Relaxed point defects in SbAs3In4 (Pmn21)

Each is one defect in a periodic cell, named by the atoms that it adds and removes. Nearby atoms may have rearranged, and its site needn't be the most stable one. Unless it was free, the lattice is the bulk crystal's, which may come from another functional.

In in place of one As atom (As17In25Sb6, charge -2), relaxed in r2SCAN+rVV10:
48
Lattice="0 7.5591 -7.1874 8.7311 0 -7.1874 -8.7311 -7.5591 -7.1874" pbc="T T T"
In 0.009 -1.143 -18.821
As -0.004 1.326 -17.87
In -0.036 -6.179 -15.376
In 6.439 4.973 -15.357
In -2.171 -2.697 -15.309
In -0.027 1.359 -15.248
In -4.353 1.147 -15.131
In 4.407 1.202 -15.144
As -2.248 -5.153 -14.375
As -4.262 -1.413 -14.444
Sb 0.05 -1.276 -14.352
As -2.184 2.512 -14.368
As 2.211 2.483 -14.361
In -4.316 -1.342 -11.813
In 6.64 2.606 -11.76
In -2.056 -4.997 -11.743
In 2.059 -4.914 -11.692
In 4.354 -1.374 -11.716
In -2.124 2.57 -11.731
In 2.112 2.578 -11.726
In 4.409 6.192 -11.691
In 0.038 -1.222 -11.539
As -6.545 -2.417 -10.881
Sb -4.341 -6.285 -10.782
As -2.167 -2.514 -10.786
As -0.01 1.328 -10.778
As 2.176 5.053 -10.785
As 6.611 5.053 -10.77
As 2.19 -2.475 -10.659
Sb -4.393 1.268 -10.742
Sb 4.377 1.272 -10.746
In -6.407 -2.577 -8.239
In -2.326 -2.6 -8.137
In -0.025 1.388 -8.137
In 2.283 4.981 -8.127
In 2.267 -2.589 -8.049
In 4.279 1.2 -7.924
Sb -0.031 6.273 -7.251
In -6.546 -5.047 -7.187
As -4.371 -1.272 -7.16
Sb -0.037 -1.269 -7.206
As -2.207 2.536 -7.198
As 2.138 2.525 -7.16
As 4.372 -1.331 -7.143
In 2.098 2.619 -4.496
In 0.006 -1.203 -4.408
As -2.175 -2.509 -3.611
As -0.038 1.311 -3.648

In in place of one As atom (As17In25Sb6, charge +3, atomic moments summing to 0.5 μB), relaxed in r2SCAN+rVV10:
48
Lattice="0 7.5591 -7.1874 8.7311 0 -7.1874 -8.7311 -7.5591 -7.1874" pbc="T T T"
In 0.021 -1.52 -18.909
In -0.038 1.212 -17.806
In 0.017 -6.182 -15.401
In -2.274 -2.562 -15.362
In 2.289 -2.545 -15.33
In 6.416 4.971 -15.321
In -4.307 1.171 -15.156
In 4.344 1.189 -15.092
In -0.025 1.405 -14.966
As -2.209 -5.061 -14.52
As -4.354 -1.338 -14.373
Sb 0 -1.327 -14.338
As 2.227 2.525 -14.285
As -2.252 2.53 -14.247
In -2.222 -4.743 -11.962
In 2.181 -4.861 -11.927
In -4.323 -1.371 -11.758
In 6.654 2.551 -11.778
In 4.353 6.192 -11.783
In 4.391 -1.387 -11.737
In 2.094 2.669 -11.655
In -2.151 2.617 -11.608
In 0.045 -1.132 -11.521
Sb -4.227 -6.29 -10.786
As -6.491 -2.523 -10.775
As 2.166 -2.513 -10.76
Sb 4.334 1.263 -10.782
As 6.507 5.035 -10.798
As -2.119 -2.463 -10.731
Sb -4.47 1.226 -10.72
As -0.018 1.369 -10.736
As 2.177 5.123 -10.75
In -2.272 -2.609 -8.086
In 2.245 -2.614 -8.112
In -0.013 1.365 -8.102
In 2.306 4.95 -8.135
In 4.317 1.169 -7.992
As -6.501 -5.054 -7.321
Sb 0.002 6.278 -7.267
As -4.352 -1.335 -7.167
Sb -0.006 -1.275 -7.188
As 4.337 -1.332 -7.204
As -2.206 2.51 -7.205
As 2.191 2.503 -7.188
In 2.154 2.574 -4.572
In 0.004 -1.215 -4.399
As -2.182 -2.474 -3.564
As 0.032 1.322 -3.643

In in place of one As atom (As17In25Sb6, charge +1, atomic moments summing to 0.5 μB), relaxed in r2SCAN+rVV10:
48
Lattice="0 7.5591 -7.1874 8.7311 0 -7.1874 -8.7311 -7.5591 -7.1874" pbc="T T T"
In 0.052 -1.377 -18.861
In -0.04 1.218 -17.762
In 0.004 -6.201 -15.41
In -2.242 -2.549 -15.373
In 2.243 -2.519 -15.375
In 6.422 4.967 -15.318
In -4.303 1.192 -15.191
In 4.295 1.199 -15.122
In -0.067 1.389 -15.057
As -2.211 -5.047 -14.529
As -4.345 -1.322 -14.385
Sb -0.004 -1.308 -14.255
As -2.267 2.526 -14.206
As 2.181 2.501 -14.245
In 1.936 -4.809 -11.999
In -1.973 -4.685 -11.973
In 4.372 -1.38 -11.752
In -4.37 -1.336 -11.755
In 6.693 2.516 -11.776
In 4.436 6.178 -11.743
In -2.249 2.591 -11.585
In 2.115 2.652 -11.632
In 0.043 -1.125 -11.465
Sb -4.061 -6.282 -10.822
As -6.499 -2.582 -10.819
Sb -4.643 1.271 -10.753
Sb 4.371 1.25 -10.776
As 6.58 4.98 -10.813
As 2.177 -2.495 -10.742
As -2.165 -2.4 -10.72
As -0.05 1.4 -10.731
As 2.223 5.116 -10.74
In 2.252 -2.653 -8.098
In -2.292 -2.631 -8.083
In -0.016 1.359 -8.101
In 2.299 4.958 -8.117
In 4.331 1.156 -7.983
As -6.512 -5.03 -7.384
Sb -0.003 6.268 -7.252
As -4.38 -1.331 -7.187
Sb -0.009 -1.295 -7.19
As 4.337 -1.349 -7.172
As -2.229 2.492 -7.215
As 2.201 2.491 -7.182
In 2.252 2.504 -4.55
In 0.023 -1.267 -4.391
As 0.08 1.273 -3.664
As -2.197 -2.483 -3.565

In in place of one As atom (As17In25Sb6, charge -1, atomic moments summing to 0.6 μB), relaxed in r2SCAN+rVV10:
48
Lattice="0 7.5591 -7.1874 8.7311 0 -7.1874 -8.7311 -7.5591 -7.1874" pbc="T T T"
In -0.005 -1.162 -18.809
As -0.019 1.301 -17.86
In -0.109 -6.06 -15.431
In -2.248 -2.647 -15.315
In 6.46 5.007 -15.343
In 4.417 1.178 -15.15
In -4.298 1.273 -15.162
In 0.03 1.317 -15.245
As -2.313 -5.105 -14.375
As -4.304 -1.298 -14.434
Sb 0.035 -1.339 -14.33
As -2.11 2.503 -14.344
As 2.237 2.462 -14.347
In -4.308 -1.36 -11.802
In 6.624 2.592 -11.777
In -2.064 -5.005 -11.743
In 4.363 -1.4 -11.707
In -2.121 2.553 -11.707
In 2.106 2.566 -11.714
In 4.406 6.174 -11.689
In 2.044 -4.931 -11.645
In 0.053 -1.237 -11.512
As -6.547 -2.469 -10.909
Sb -4.345 -6.299 -10.793
As -2.158 -2.529 -10.789
Sb 4.37 1.25 -10.764
As -0.008 1.309 -10.773
As 2.178 5.041 -10.779
As 6.602 5.033 -10.773
Sb -4.398 1.246 -10.743
As 2.201 -2.493 -10.646
In -6.413 -2.498 -8.297
In -2.26 -2.619 -8.146
In -0.016 1.393 -8.137
In 2.276 5.022 -8.126
In 2.282 -2.606 -8.034
In 4.255 1.19 -7.949
As -4.339 -1.34 -7.163
Sb -0.01 -1.258 -7.198
As -2.2 2.547 -7.211
As 2.138 2.556 -7.18
Sb -0.015 6.376 -7.244
In -6.582 -5.043 -7.147
As 4.374 -1.325 -7.137
In 2.089 2.563 -4.529
In 0.005 -1.235 -4.401
As -0.056 1.292 -3.676
As -2.171 -2.527 -3.598

Sb in place of one In atom (As18In23Sb7, charge -2), loosely relaxed in r2SCAN+rVV10:
48
Lattice="0 7.5591 -7.1874 8.7311 0 -7.1874 -8.7311 -7.5591 -7.1874" pbc="T T T"
In 0.025 -1.261 -18.787
As -0.018 1.276 -17.998
In 4.418 1.196 -15.393
In 6.448 4.98 -15.374
In -0.014 -6.158 -15.333
In -2.263 -2.653 -15.294
In 0.087 1.384 -15.322
In -4.237 1.123 -14.988
As -2.107 2.516 -14.354
As 2.298 2.468 -14.359
As -2.227 -5.102 -14.294
As -4.335 -1.406 -14.301
Sb 0.008 -1.281 -14.34
Sb 0.855 -4.253 -12.294
In 4.446 -1.322 -11.8
In 6.577 2.579 -11.76
In -2.225 2.545 -11.69
In 2.083 2.6 -11.738
In 4.404 6.147 -11.721
In -2.238 -5.046 -11.615
In -4.288 -1.224 -11.627
In 0.038 -1.069 -11.452
Sb -4.695 1.483 -10.966
As -6.495 -2.487 -10.806
As -2.138 -2.504 -10.769
As 2.234 -2.442 -10.836
Sb 4.334 1.274 -10.759
As 2.199 5.045 -10.777
As 6.576 5.017 -10.762
As -0.053 1.439 -10.717
Sb -4.481 -6.364 -10.635
In 2.259 -2.651 -8.155
In -6.453 -2.595 -8.177
In -2.264 -2.592 -8.139
In -0.005 1.407 -8.068
In 2.294 4.969 -8.132
In 4.357 1.185 -7.948
As -4.356 -1.291 -7.265
As -6.482 -5.084 -7.216
As 4.348 -1.351 -7.195
Sb 0.019 -1.266 -7.199
As -2.23 2.514 -7.218
As 2.204 2.51 -7.156
Sb 0.004 6.286 -7.247
In 2.088 2.606 -4.518
In 0.045 -1.201 -4.367
As -2.144 -2.498 -3.637
As -0.048 1.346 -3.614

Sb in place of one In atom (As18In23Sb7, charge -4), loosely relaxed in r2SCAN+rVV10:
48
Lattice="0 7.5591 -7.1874 8.7311 0 -7.1874 -8.7311 -7.5591 -7.1874" pbc="T T T"
In -0.078 -1.185 -18.637
As 0.011 1.365 -17.865
In -0.065 -6.202 -15.359
Sb 0.975 1.916 -15.4
In -2.303 -2.603 -15.316
In 2.098 -2.553 -15.251
In 6.38 4.941 -15.306
In 3.882 1.148 -15.245
In -4.295 1.308 -15.053
Sb -0.139 -1.008 -14.597
As -1.934 2.391 -14.497
As -4.405 -1.293 -14.38
As -2.152 -5.008 -14.289
As 3.543 3.217 -13.651
In 6.542 2.564 -11.944
In -2.127 2.656 -11.871
In 4.28 6.045 -11.868
In 2.025 -4.938 -11.822
In -0.058 -1.225 -11.779
In -4.416 -1.335 -11.734
In 4.337 -1.291 -11.722
In 1.981 2.529 -11.706
In -2.145 -4.977 -11.621
As 2.119 -2.461 -10.861
As -2.222 -2.469 -10.771
Sb -4.405 1.349 -10.844
As -0.103 1.279 -10.795
As 6.467 4.975 -10.812
Sb -4.402 -6.41 -10.741
As -6.597 -2.501 -10.749
Sb 4.343 1.315 -10.692
As 2.081 5.032 -10.702
In 2.059 -2.923 -8.214
In -2.304 -2.643 -8.093
In 0.107 1.424 -8.137
In 2.199 5.026 -8.07
In 4.506 1.208 -7.894
As -2.21 2.391 -7.404
As -6.609 -5.062 -7.267
As 4.222 -1.311 -7.326
As -4.437 -1.334 -7.188
Sb 0.001 -1.273 -7.204
As 2.299 2.54 -7.166
Sb -0.104 6.305 -7.113
In 2.113 2.575 -4.507
In -0.014 -1.184 -4.383
As -2.206 -2.468 -3.596
As -0.081 1.363 -3.638

Sb in place of one In atom (As18In23Sb7, charge -1, atomic moments summing to 0.5 μB), loosely relaxed in r2SCAN+rVV10:
48
Lattice="0 7.5591 -7.1874 8.7311 0 -7.1874 -8.7311 -7.5591 -7.1874" pbc="T T T"
In 0.033 -1.247 -18.786
As -0.031 1.287 -17.971
In -0.016 -6.174 -15.357
In 4.413 1.192 -15.381
In 6.447 4.976 -15.367
In -2.259 -2.64 -15.295
In 0.07 1.377 -15.301
In -4.225 1.112 -15.036
As 2.281 2.467 -14.362
As -2.216 -5.097 -14.316
As -4.335 -1.4 -14.294
Sb 0.013 -1.283 -14.335
As -2.121 2.513 -14.336
Sb 0.933 -4.275 -12.28
In 4.446 -1.331 -11.801
In 6.572 2.589 -11.765
In -2.235 2.536 -11.672
In 2.078 2.606 -11.739
In 4.402 6.158 -11.715
In -2.225 -5.024 -11.637
In -4.285 -1.223 -11.627
In 0.032 -1.069 -11.469
Sb -4.707 1.475 -10.953
As -6.502 -2.484 -10.81
As -2.136 -2.498 -10.758
As 2.227 -2.429 -10.801
Sb 4.325 1.27 -10.769
As 6.583 5.033 -10.76
As 2.196 5.051 -10.77
Sb -4.473 -6.339 -10.666
As -0.051 1.433 -10.729
In -6.454 -2.601 -8.185
In -2.268 -2.598 -8.129
In 2.258 -2.645 -8.125
In 0.002 1.406 -8.087
In 2.292 4.966 -8.125
In 4.364 1.176 -7.96
As -4.364 -1.301 -7.255
As -6.476 -5.099 -7.242
As 4.355 -1.351 -7.18
Sb 0.013 -1.262 -7.195
As -2.223 2.511 -7.22
As 2.213 2.505 -7.164
Sb 0.001 6.286 -7.23
In 2.073 2.61 -4.528
In 0.04 -1.204 -4.376
As -2.149 -2.503 -3.629
As -0.055 1.342 -3.626

Sb in place of one In atom (As18In23Sb7, charge -3, atomic moments summing to 0.5 μB), loosely relaxed in r2SCAN+rVV10:
48
Lattice="0 7.5591 -7.1874 8.7311 0 -7.1874 -8.7311 -7.5591 -7.1874" pbc="T T T"
In -0.063 -1.218 -18.711
As -0.008 1.333 -17.965
Sb 0.915 1.816 -15.509
In -0.058 -6.191 -15.376
In -2.309 -2.547 -15.348
In 2.124 -2.545 -15.266
In 6.365 4.933 -15.302
In 3.91 1.108 -15.221
In -4.281 1.299 -15.092
Sb -0.103 -1.017 -14.529
As -1.943 2.395 -14.485
As -4.4 -1.275 -14.365
As -2.125 -4.956 -14.302
As 3.466 3.179 -13.678
In 2.041 -4.956 -11.855
In -2.138 2.645 -11.855
In 6.518 2.56 -11.941
In 4.288 6.066 -11.858
In -4.406 -1.336 -11.723
In 4.332 -1.327 -11.687
In -0.051 -1.222 -11.709
In 1.99 2.542 -11.65
In -2.159 -4.95 -11.64
Sb -4.406 -6.392 -10.759
As -6.595 -2.495 -10.754
As 2.109 -2.504 -10.828
Sb -4.413 1.337 -10.824
As -0.104 1.292 -10.779
As 6.479 4.987 -10.829
As -2.223 -2.466 -10.744
Sb 4.339 1.29 -10.68
As 2.097 5.051 -10.7
In 2.059 -2.873 -8.172
In -2.295 -2.644 -8.075
In 0.101 1.444 -8.127
In 2.217 5.035 -8.075
In 4.519 1.242 -7.888
As -2.225 2.389 -7.396
As -6.585 -5.06 -7.295
As 4.234 -1.282 -7.302
As -4.426 -1.362 -7.154
Sb -0.013 -1.253 -7.19
As 2.298 2.554 -7.164
Sb -0.1 6.302 -7.162
In 2.094 2.584 -4.51
In -0.015 -1.189 -4.373
As -0.095 1.364 -3.651
As -2.2 -2.483 -3.584

As in place of one In atom (As19In23Sb6, charge -2), loosely relaxed in r2SCAN+rVV10:
48
Lattice="0 7.5591 -7.1874 8.7311 0 -7.1874 -8.7311 -7.5591 -7.1874" pbc="T T T"
In 0.013 -1.001 -18.742
As 0.094 1.429 -17.721
In 0.002 -6.127 -15.375
In -2.285 -2.565 -15.372
In 2.292 -2.454 -15.429
In 6.483 5.004 -15.327
In -4.421 1.19 -15.24
In 4.367 1.218 -15.124
As -0.27 1.241 -14.891
As -2.208 -5.038 -14.435
As -4.381 -1.325 -14.403
As 2.076 2.335 -14.397
Sb -0.029 -1.351 -14.263
As -2.343 2.433 -14.208
In 2.003 -4.961 -11.915
In -1.893 -4.999 -11.796
In 2.119 2.568 -11.777
In 6.664 2.614 -11.758
In 4.381 -1.369 -11.725
In -4.333 -1.342 -11.737
In 4.392 6.18 -11.75
In -2.146 2.561 -11.586
In 0.023 -1.233 -11.455
Sb -4.261 -6.271 -10.865
As -6.589 -2.457 -10.871
As -2.181 -2.544 -10.769
As 2.211 -2.532 -10.786
Sb -4.46 1.286 -10.762
As 0.018 1.326 -10.756
Sb 4.385 1.276 -10.771
As 2.19 5.035 -10.788
As 6.614 5.096 -10.816
In 2.289 -2.762 -8.148
In -2.259 -2.699 -8.126
In 0.014 1.352 -8.117
In 2.252 4.949 -8.138
In 4.359 1.153 -7.931
As -6.524 -4.947 -7.364
As 4.328 -1.391 -7.209
As -4.309 -1.329 -7.193
Sb 0.032 -1.333 -7.24
As -2.162 2.525 -7.213
As 2.205 2.485 -7.192
Sb 0.014 6.346 -7.194
In 2.146 2.595 -4.544
In 0.039 -1.219 -4.424
As -2.15 -2.481 -3.59
As 0.023 1.318 -3.648

As in place of one In atom (As19In23Sb6, charge -4), loosely relaxed in r2SCAN+rVV10:
48
Lattice="0 7.5591 -7.1874 8.7311 0 -7.1874 -8.7311 -7.5591 -7.1874" pbc="T T T"
In -0.119 -1.126 -18.697
As 0.002 1.336 -17.699
In -0.052 -6.208 -15.312
In 1.966 -2.563 -15.277
In -2.284 -2.516 -15.267
In 6.267 4.959 -15.317
As 0.964 2.187 -15.22
In 4.47 1.088 -15.148
In -4.2 1.371 -15.025
Sb -0.139 -0.836 -14.581
As -1.714 2.382 -14.49
As -2.192 -5 -14.366
As -4.437 -1.25 -14.37
As 3.136 2.938 -13.879
In -2.064 2.564 -11.86
In 1.971 -5.022 -11.764
In 4.33 -1.391 -11.772
In -0.094 -1.286 -11.8
In 6.629 2.57 -11.785
In 4.272 6.102 -11.805
In -2.047 -5.066 -11.709
In -4.435 -1.377 -11.714
In 2.102 2.456 -11.549
As 2.092 -2.509 -10.898
As -2.241 -2.553 -10.801
As -6.664 -2.516 -10.781
As -0.05 1.215 -10.761
Sb -4.39 1.31 -10.801
As 6.459 5.003 -10.778
Sb -4.363 -6.381 -10.733
Sb 4.443 1.187 -10.674
As 2.088 4.998 -10.719
In 1.775 -2.842 -8.289
In -2.357 -2.736 -8.125
In 0.144 1.424 -8.122
In 2.198 5.032 -8.078
In 4.483 1.09 -7.853
As 4.066 -1.442 -7.272
As -6.594 -5.07 -7.223
As -4.482 -1.443 -7.226
Sb -0.174 -1.202 -7.17
As -2.074 2.493 -7.246
As 2.331 2.538 -7.176
Sb -0.162 6.261 -7.16
In 2.144 2.562 -4.515
In -0.049 -1.24 -4.357
As -2.237 -2.554 -3.598
As -0.007 1.306 -3.602

As in place of one In atom (As19In23Sb6, charge -1, atomic moments summing to 0.5 μB), loosely relaxed in r2SCAN+rVV10:
48
Lattice="0 7.5591 -7.1874 8.7311 0 -7.1874 -8.7311 -7.5591 -7.1874" pbc="T T T"
In 0.01 -1.128 -18.775
As 0.063 1.335 -17.824
In -2.29 -2.547 -15.359
In 2.286 -2.486 -15.402
In -0.025 -6.141 -15.329
In 6.462 4.976 -15.334
In -4.473 1.205 -15.176
In 4.418 1.191 -15.144
As -0.147 1.356 -15.097
As -2.208 -5.011 -14.38
As -4.395 -1.324 -14.391
Sb -0.017 -1.253 -14.353
As 2.187 2.403 -14.41
As -2.311 2.441 -14.306
In 2.073 -4.965 -11.792
In 2.124 2.571 -11.774
In -1.986 -5.006 -11.732
In -4.336 -1.382 -11.743
In 4.378 -1.383 -11.722
In -2.118 2.574 -11.679
In 6.657 2.585 -11.741
In 4.384 6.17 -11.737
In 0.022 -1.203 -11.529
Sb -4.319 -6.293 -10.805
As -6.571 -2.492 -10.843
As -2.158 -2.531 -10.779
As 2.185 -2.515 -10.774
Sb -4.397 1.255 -10.774
As 0.014 1.335 -10.777
Sb 4.378 1.26 -10.767
As 2.18 5.032 -10.79
As 6.591 5.061 -10.805
In -2.262 -2.661 -8.134
In 2.278 -2.677 -8.131
In 0.016 1.356 -8.134
In 2.253 4.94 -8.143
In 4.371 1.179 -7.938
As -6.582 -4.946 -7.256
As 4.348 -1.36 -7.192
As -4.323 -1.336 -7.184
Sb 0.012 -1.309 -7.204
As -2.15 2.516 -7.196
As 2.202 2.484 -7.187
Sb -0.001 6.313 -7.216
In 2.125 2.577 -4.544
In 0.027 -1.207 -4.387
As -2.159 -2.5 -3.595
As 0.014 1.32 -3.6

As in place of one In atom (As19In23Sb6, charge -3, atomic moments summing to 0.5 μB), loosely relaxed in r2SCAN+rVV10:
48
Lattice="0 7.5591 -7.1874 8.7311 0 -7.1874 -8.7311 -7.5591 -7.1874" pbc="T T T"
In -0.067 -1.156 -18.657
As 0.068 1.358 -17.716
In -0.016 -6.224 -15.304
In -2.258 -2.58 -15.267
In 2.011 -2.555 -15.27
As 0.633 2.206 -15.27
In 6.28 4.97 -15.278
In 4.482 1.09 -15.184
In -4.271 1.24 -15.104
Sb -0.138 -0.884 -14.592
As -1.949 2.432 -14.46
As -4.417 -1.324 -14.366
As -2.155 -5.042 -14.321
As 2.991 2.881 -14.027
In 2.034 -4.985 -11.785
In -0.081 -1.256 -11.803
In -2.067 2.587 -11.815
In 6.646 2.565 -11.773
In 4.303 6.1 -11.812
In -2.007 -5.018 -11.663
In -4.409 -1.395 -11.72
In 4.368 -1.342 -11.723
In 2.107 2.492 -11.614
As 2.109 -2.482 -10.916
Sb -4.329 -6.371 -10.773
As -6.617 -2.53 -10.762
As -2.21 -2.522 -10.773
As -0.032 1.242 -10.782
Sb -4.372 1.289 -10.82
As 6.488 5.003 -10.77
Sb 4.431 1.248 -10.66
As 2.117 5.007 -10.724
In 1.737 -2.848 -8.339
In -2.375 -2.659 -8.107
In 0.122 1.416 -8.137
In 2.197 4.992 -8.084
In 4.49 1.082 -7.832
As 4.059 -1.449 -7.267
As -6.554 -5.067 -7.234
As -4.484 -1.402 -7.178
As -2.09 2.487 -7.233
As 2.315 2.512 -7.172
Sb -0.161 -1.206 -7.147
Sb -0.127 6.254 -7.13
In 2.143 2.559 -4.52
In -0.027 -1.241 -4.335
As -2.216 -2.538 -3.562
As 0.008 1.304 -3.586

Sb in place of one In atom (As36In47Sb13, charge +2), loosely relaxed in r2SCAN+rVV10:
96
Lattice="8.7311 7.5591 -7.1874 -8.7311 7.5591 -7.1874 0 15.1183 7.1874" pbc="T T T"
In 0.044 13.86 -11.605
As -2.15 12.624 -10.792
As 2.179 12.565 -10.77
As 0.002 16.444 -10.788
In -2.261 12.539 -8.159
In 0.025 8.931 -8.15
In 2.273 12.523 -8.129
In 0.014 16.517 -8.08
In -2.286 20.103 -8.121
In 2.269 20.084 -8.079
In -0.004 24.074 -8.133
In -4.291 8.722 -7.954
In 4.344 8.748 -7.977
In -4.37 16.339 -7.968
In 4.35 16.336 -7.895
As -6.524 10.067 -7.19
As -2.167 10.091 -7.206
As 2.198 10.078 -7.18
As 6.507 10.091 -7.205
As -4.347 13.811 -7.199
As 4.363 13.804 -7.189
Sb 0.003 13.865 -7.195
As -2.199 17.644 -7.195
As 2.194 17.644 -7.15
Sb -0.007 21.433 -7.203
Sb 0.002 28.962 -7.207
In -4.389 6.104 -4.586
In -2.035 10.198 -4.586
In 6.599 10.192 -4.582
In -4.287 13.739 -4.577
In -6.634 17.71 -4.553
In 4.368 6.166 -4.547
Sb -6.604 10.131 -4.532
In 2.106 10.137 -4.54
In 4.355 13.741 -4.543
In -2.098 17.69 -4.548
In 2.1 17.707 -4.5
In 6.651 17.693 -4.547
In -4.357 21.298 -4.528
In 4.38 21.284 -4.546
In 2.099 25.229 -4.55
In -2.079 25.271 -4.54
In 0.021 6.35 -4.381
In 0.034 13.926 -4.377
In 0.009 21.457 -4.385
As 2.178 5.025 -3.579
As -2.168 5.072 -3.601
Sb -4.318 8.788 -3.584
Sb 4.388 8.797 -3.587
As -0.004 8.866 -3.586
As -6.542 12.601 -3.601
As -2.134 12.61 -3.581
As 2.179 12.588 -3.593
As 6.546 12.607 -3.578
Sb -4.382 16.355 -3.585
As -0.003 16.436 -3.589
Sb 4.381 16.371 -3.59
As -2.164 20.149 -3.604
As 6.575 20.149 -3.598
As -6.555 20.161 -3.604
As 2.181 20.168 -3.598
Sb 4.379 23.923 -3.595
Sb -4.366 23.951 -3.573
As 0 23.977 -3.598
In -2.284 4.98 -0.967
In -6.458 20.073 -0.973
In -2.247 20.076 -0.965
In 2.27 20.093 -0.958
In 6.44 20.078 -0.96
In -0.065 1.352 -0.945
In 2.266 5.035 -0.94
In 0.009 8.966 -0.95
In -2.259 12.544 -0.936
In 2.271 12.548 -0.95
In -0.002 16.504 -0.949
In -4.362 16.33 -0.77
In 4.366 16.324 -0.777
Sb -0.02 6.32 -0.011
As -2.194 10.083 -0.009
As 2.2 10.092 -0.004
As -4.36 13.807 -0.006
As 4.359 13.813 0.019
Sb 0.005 13.876 0.011
As -6.535 17.635 0
As -2.192 17.636 0.008
As 2.196 17.64 -0.01
As 6.532 17.636 0.009
As -4.36 21.332 -0.018
Sb 0.003 21.424 0.003
As 4.362 21.356 0.005
In -2.094 17.715 2.648
In 2.096 17.701 2.623
In -0.056 6.359 2.785
In 0.005 13.915 2.82
As 0.022 8.863 3.599
As 0.01 16.448 3.608

In in place of one As atom (As35In49Sb12, charge +4), relaxed in r2SCAN+rVV10:
96
Lattice="8.7311 7.5591 -7.1874 -8.7311 7.5591 -7.1874 0 15.1183 7.1874" pbc="T T T"
In 0.014 13.495 -11.61
As -2.238 12.496 -10.776
As 2.266 12.502 -10.772
In -0.036 16.232 -10.794
In 0.004 24.103 -8.158
In 0.007 8.952 -8.135
In -2.311 12.523 -8.139
In 2.323 12.524 -8.134
In -2.26 20.184 -8.105
In 2.273 20.18 -8.108
In -4.346 8.77 -7.97
In 4.352 8.766 -7.98
In -4.386 16.336 -7.96
In 4.401 16.333 -7.962
In 0.004 16.563 -7.689
As -6.526 10.115 -7.227
As -2.187 10.087 -7.18
As 2.201 10.087 -7.181
As 6.533 10.114 -7.242
As -4.372 13.82 -7.189
Sb 0.005 13.822 -7.237
As 4.385 13.821 -7.186
As -2.252 17.712 -7.167
As 2.263 17.708 -7.168
Sb 0.008 21.483 -7.162
Sb 0.001 28.998 -7.195
In 6.495 10.395 -4.657
In -4.341 6.169 -4.587
In 4.363 6.157 -4.59
In -2.076 10.16 -4.56
In 2.108 10.159 -4.559
In -6.513 10.361 -4.634
In -4.315 13.764 -4.562
In 4.345 13.782 -4.557
In -6.621 17.729 -4.568
In 6.644 17.734 -4.57
In 4.386 21.292 -4.554
In -2.103 25.155 -4.574
In 2.121 25.165 -4.577
In -2.099 17.725 -4.486
In 2.114 17.726 -4.491
In -4.367 21.29 -4.55
In 0.014 6.362 -4.395
In 0.019 13.926 -4.373
In 0.009 21.464 -4.358
As -2.152 5.061 -3.623
As 2.175 5.055 -3.616
Sb -4.42 8.809 -3.588
Sb 4.448 8.798 -3.589
As 0.015 8.874 -3.584
As -2.153 12.604 -3.608
As 2.188 12.604 -3.608
As -6.559 12.716 -3.562
As 6.582 12.731 -3.557
Sb -4.374 16.388 -3.588
As 0.011 16.444 -3.601
Sb 4.395 16.404 -3.583
As -6.552 20.175 -3.597
As -2.172 20.187 -3.588
As 2.193 20.187 -3.592
As 6.575 20.181 -3.597
Sb -4.394 23.925 -3.586
Sb 4.412 23.927 -3.595
As 0.013 23.989 -3.579
In 0.01 1.411 -0.985
In -2.25 5.029 -0.993
In 2.257 5.029 -0.985
In -2.252 12.572 -0.961
In 2.267 12.573 -0.962
In -6.443 20.107 -0.962
In 2.267 20.112 -0.954
In 6.447 20.105 -0.963
In 0.009 8.987 -0.947
In 0.007 16.528 -0.95
In -2.261 20.114 -0.949
In -4.353 16.358 -0.776
In 4.364 16.359 -0.772
Sb 0.003 6.349 -0.021
As -2.188 10.118 -0.02
As 2.204 10.12 -0.019
As -4.339 13.836 -0.001
As 4.352 13.838 0.003
Sb 0.007 13.895 -0.005
As -6.533 17.653 -0.013
As -2.185 17.662 -0.016
As 2.197 17.663 -0.013
As 6.544 17.652 -0.011
As -4.359 21.377 -0.017
Sb 0.005 21.445 -0.009
As 4.366 21.377 -0.019
In -2.076 17.72 2.621
In 2.095 17.717 2.622
In 0.016 6.44 2.767
In 0.012 13.918 2.801
As 0.011 8.94 3.583
As 0.01 16.443 3.579
